Relaxed surfaces of TaWMo (Fmm2)

Miller indices refer to the conventional cell with roughly a = 3.2 Å, b = 4.6 Å, c = 13.5 Å. A slab's termination, or an adsorbate's site, needn't be the most stable one. Unless it was free, the lattice is the bulk crystal's, which may come from another functional.

A (001) slab with H added as an adsorbate (HMo8Ta8W8), relaxed in RPBE with the first 16 atoms held:
25
Lattice="5.6261 0 0 -1.9286 5.2852 0 0 0 26.2073" pbc="T T F"
Mo 0 0 6.278
Mo 2.813 0 6.278
Mo -0.964 2.643 6.278
Mo 1.849 2.643 6.278
W 0.924 1.321 8.379
W 3.737 1.321 8.379
W -0.04 3.964 8.379
W 2.773 3.964 8.379
Ta 0 0 10.706
Ta 2.813 0 10.706
Ta -0.964 2.643 10.706
Ta 1.849 2.643 10.706
Mo 0.924 1.321 13.001
Mo 3.737 1.321 13.001
Mo -0.04 3.964 13.001
Mo 2.773 3.964 13.001
W -0.961 2.641 15.194
W 1.85 2.642 15.205
W -1.928 5.284 15.205
W 0.887 5.284 15.217
Ta 0.927 1.32 17.442
Ta 2.802 3.944 17.446
Ta 3.748 1.324 17.484
Ta -0.039 3.953 17.484
H 2.305 0.355 18.59

A (001) slab with H added as an adsorbate (HMo8Ta8W8), relaxed in RPBE with the first 16 atoms held:
25
Lattice="5.6261 0 0 -1.9286 5.2852 0 0 0 26.2073" pbc="T T F"
Mo 0 0 6.278
Mo 2.813 0 6.278
Mo -0.964 2.643 6.278
Mo 1.849 2.643 6.278
W 0.924 1.321 8.379
W 3.737 1.321 8.379
W -0.04 3.964 8.379
W 2.773 3.964 8.379
Ta 0 0 10.706
Ta 2.813 0 10.706
Ta -0.964 2.643 10.706
Ta 1.849 2.643 10.706
Mo 0.924 1.321 13.001
Mo 3.737 1.321 13.001
Mo -0.04 3.964 13.001
Mo 2.773 3.964 13.001
W 0 0 15.217
W 2.813 0 15.211
W -0.964 2.643 15.211
W 1.849 2.643 15.186
Ta 0.937 1.34 17.47
Ta 3.73 1.327 17.462
Ta 2.76 3.945 17.47
Ta -0.032 3.958 17.462
H 0 0 18.629

A (001) slab with H added as an adsorbate (HMo8Ta8W8), relaxed in RPBE with the first 16 atoms held:
25
Lattice="5.6261 0 0 -1.9286 5.2852 0 0 0 26.2073" pbc="T T F"
Ta 0.924 1.321 6.258
Ta 3.737 1.321 6.258
Ta -0.04 3.964 6.258
Ta 2.773 3.964 6.258
W 0 0 8.506
W 2.813 0 8.506
W -0.964 2.643 8.506
W 1.849 2.643 8.506
Mo 0.924 1.321 10.706
Mo 3.737 1.321 10.706
Mo -0.04 3.964 10.706
Mo 2.773 3.964 10.706
Ta 0 0 13.001
Ta 2.813 0 13.001
Ta -0.964 2.643 13.001
Ta 1.849 2.643 13.001
W 0.933 1.315 15.319
W 3.745 1.315 15.336
W -0.031 3.958 15.336
W 2.78 3.959 15.329
Mo -0.944 2.628 17.434
Mo 1.865 2.608 17.448
Mo -1.89 5.282 17.448
Mo 2.788 0.017 17.451
H 2.237 4.339 18.45

A (001) slab with N added as an adsorbate (Mo8NTa8W8), relaxed in RPBE with the first 16 atoms held:
25
Lattice="5.6261 0 0 -1.9286 5.2852 0 0 0 26.2073" pbc="T T F"
Mo 0 0 6.278
Mo 2.813 0 6.278
Mo -0.964 2.643 6.278
Mo 1.849 2.643 6.278
W 0.924 1.321 8.379
W 3.737 1.321 8.379
W -0.04 3.964 8.379
W 2.773 3.964 8.379
Ta 0 0 10.706
Ta 2.813 0 10.706
Ta -0.964 2.643 10.706
Ta 1.849 2.643 10.706
Mo 0.924 1.321 13.001
Mo 3.737 1.321 13.001
Mo -0.04 3.964 13.001
Mo 2.773 3.964 13.001
W 2.809 0.004 15.203
W 5.612 0.01 15.191
W 1.855 2.638 15.2
W 4.657 2.645 15.203
Ta -0.057 3.976 17.379
Ta 0.893 1.32 17.512
Ta 2.763 3.994 17.512
Ta 3.72 1.333 17.567
N 5.142 0.339 18.645

A (001) slab with N added as an adsorbate (Mo8NTa8W8), relaxed in RPBE with the first 16 atoms held:
25
Lattice="5.6261 0 0 -1.9286 5.2852 0 0 0 26.2073" pbc="T T F"
Mo 0 0 6.278
Mo 2.813 0 6.278
Mo -0.964 2.643 6.278
Mo 1.849 2.643 6.278
W 0.924 1.321 8.379
W 3.737 1.321 8.379
W -0.04 3.964 8.379
W 2.773 3.964 8.379
Ta 0 0 10.706
Ta 2.813 0 10.706
Ta -0.964 2.643 10.706
Ta 1.849 2.643 10.706
Mo 0.924 1.321 13.001
Mo 3.737 1.321 13.001
Mo -0.04 3.964 13.001
Mo 2.773 3.964 13.001
W 0 0 15.184
W 2.813 0 15.214
W -0.964 2.643 15.214
W 1.849 2.643 15.168
Ta 3.809 1.271 17.498
Ta 0.951 1.359 17.491
Ta 2.746 3.926 17.491
Ta -0.111 4.014 17.498
N 0 0 18.61
